Relaxed crystal structures

Ca6Zn2As2Se5 (R-3m), relaxed in r2SCAN+rVV10:
{"group": "R-3m", "cell": {"a": 4.159, "c": 72.107}, "sites": [["Ca", "6c", 0, 0, 0.3096], ["Ca", "6c", 0, 0, 0.0712], ["Ca", "6c", 0, 0, 0.4519], ["Zn", "6c", 0, 0, 0.1793], ["As", "6c", 0, 0, 0.1435], ["Se", "3a", 0, 0, 0], ["Se", "6c", 0, 0, 0.3808], ["Se", "6c", 0, 0, 0.2384]]}

Sr6Zn2As2Se5 (R-3m), relaxed in r2SCAN+rVV10:
{"group": "R-3m", "cell": {"a": 4.334, "c": 76.148}, "sites": [["Sr", "6c", 0, 0, 0.3093], ["Sr", "6c", 0, 0, 0.072], ["Sr", "6c", 0, 0, 0.4533], ["Zn", "6c", 0, 0, 0.1788], ["As", "6c", 0, 0, 0.1453], ["Se", "3a", 0, 0, 0], ["Se", "6c", 0, 0, 0.3813], ["Se", "6c", 0, 0, 0.2373]]}

Sr2Ca4Zn2As2Se5 (R-3m), relaxed in r2SCAN+rVV10:
{"group": "R-3m", "cell": {"a": 4.213, "c": 73.526}, "sites": [["Ca", "6c", 0, 0, 0.3103], ["Ca", "6c", 0, 0, 0.0691], ["Sr", "6c", 0, 0, 0.4509], ["Zn", "6c", 0, 0, 0.1793], ["As", "6c", 0, 0, 0.1442], ["Se", "3a", 0, 0, 0], ["Se", "6c", 0, 0, 0.3794], ["Se", "6c", 0, 0, 0.2412]]}

NaCa3ZnAsSe3 (P4/nmm), relaxed in r2SCAN+rVV10:
{"group": "P4/nmm", "origin": 2, "cell": {"a": 4.162, "c": 24.776}, "sites": [["Zn", "2a", 0.75, 0.25, 0], ["As", "2c", 0.25, 0.25, 0.062], ["Na", "2c", 0.25, 0.25, 0.9076], ["Ca", "2c", 0.25, 0.25, 0.2004], ["Ca", "2c", 0.25, 0.25, 0.6785], ["Ca", "2c", 0.25, 0.25, 0.4401], ["Se", "2c", 0.25, 0.25, 0.7969], ["Se", "2c", 0.25, 0.25, 0.3204], ["Se", "2c", 0.25, 0.25, 0.5595]]}

Sr2Ca5Zn2As2Se6 (P-3m1), relaxed in r2SCAN+rVV10:
{"group": "P-3m1", "cell": {"a": 4.213, "c": 27.901}, "sites": [["Ca", "1a", 0, 0, 0], ["Ca", "2d", "1/3", "2/3", 0.2553], ["Ca", "2c", 0, 0, 0.3766], ["Sr", "2d", "1/3", "2/3", 0.8724], ["Zn", "2d", "1/3", "2/3", 0.5326], ["As", "2d", "1/3", "2/3", 0.4405], ["Se", "2d", "1/3", "2/3", 0.0605], ["Se", "2c", 0, 0, 0.1948], ["Se", "2d", "1/3", "2/3", 0.684]]}

Sr2Ca5Zn2As2Se6 (P3m1), relaxed in r2SCAN+rVV10:
{"group": "P3m1", "cell": {"a": 4.237, "c": 28.059}, "sites": [["Ca", "1a", 0, 0, 0], ["Se", "1b", "1/3", "2/3", 0.0574], ["Ca", "1c", "2/3", "1/3", 0.1204], ["Se", "1a", 0, 0, 0.1778], ["Ca", "1b", "1/3", "2/3", 0.2405], ["As", "1c", "2/3", "1/3", 0.3023], ["Sr", "1a", 0, 0, 0.3613], ["Se", "1b", "1/3", "2/3", 0.4448], ["Zn", "1c", "2/3", "1/3", 0.4712], ["Zn", "1b", "1/3", "2/3", 0.5407], ["As", "1c", "2/3", "1/3", 0.5602], ["Sr", "1a", 0, 0, 0.6331], ["Se", "1b", "1/3", "2/3", 0.6967], ["Ca", "1c", "2/3", "1/3", 0.7593], ["Se", "1a", 0, 0, 0.8166], ["Ca", "1b", "1/3", "2/3", 0.8796], ["Se", "1c", "2/3", "1/3", 0.937]]}
